Relaxed point defects in Hf3ZrN (Cm)

Each is one defect in a periodic cell, named by the atoms that it adds and removes. Nearby atoms may have rearranged, and its site needn't be the most stable one. Unless it was free, the lattice is the bulk crystal's, which may come from another functional.

Mg in place of one Zr atom (Hf36MgN12Zr11), relaxed in LDA:
60
Lattice="-10.1473 0 0.0007 5.0736 9.5085 -0.0003 0.0104 0 -11.0485" pbc="T T T"
Hf -0.005 0 -11.047
Hf -5.086 3.165 -11.031
Zr -0.052 3.166 -11.045
Zr -5.125 6.343 -11.045
Hf -0.013 6.343 -11.031
Hf -7.643 1.542 -10.112
Hf -2.57 1.613 -10.119
Hf -2.568 4.691 -10.109
Hf 2.506 4.817 -10.109
Hf 2.504 7.895 -10.119
Hf -2.569 7.966 -10.113
N -8.971 0 -9.23
N -6.332 0 -9.214
N -3.9 3.146 -9.203
N -1.255 3.144 -9.185
N -6.329 6.365 -9.184
N 1.173 6.363 -9.203
Hf -5.133 1.575 -8.38
Hf -0.021 1.576 -8.38
Hf -5.114 4.755 -8.385
Hf -0.04 4.753 -8.385
Hf -5.094 7.932 -8.379
Hf -0.059 7.934 -8.38
Hf -7.661 0 -7.429
Mg -2.567 0 -7.359
Hf -2.588 3.183 -7.419
Hf 2.486 6.325 -7.42
Zr -7.638 3.182 -7.347
Zr -2.565 6.327 -7.347
Zr -5.116 0 -5.544
Hf -0.024 0 -5.532
Hf -5.099 3.183 -5.51
Zr -0.044 3.187 -5.522
Zr -5.118 6.322 -5.522
Hf -0.026 6.326 -5.51
Hf -7.648 1.54 -4.591
Hf -2.574 1.642 -4.611
Hf -2.575 4.711 -4.582
Hf 2.499 4.798 -4.582
Hf 2.499 7.866 -4.612
Hf -2.574 7.969 -4.592
N -8.989 0 -3.707
N -6.324 0 -3.692
N -3.909 3.172 -3.692
N -1.256 3.172 -3.679
N -6.33 6.336 -3.679
N 1.164 6.337 -3.692
Hf -5.116 1.582 -2.865
Hf -0.05 1.583 -2.866
Hf -5.123 7.926 -2.866
Hf -0.042 7.926 -2.865
Hf -5.12 4.754 -2.839
Hf -0.047 4.754 -2.839
Hf -7.666 0 -1.921
Hf -2.591 3.16 -1.908
Hf 2.483 6.349 -1.908
Zr -2.57 0 -1.842
Zr -7.645 3.167 -1.831
Zr -2.572 6.341 -1.831
Zr -5.146 0 -0.017
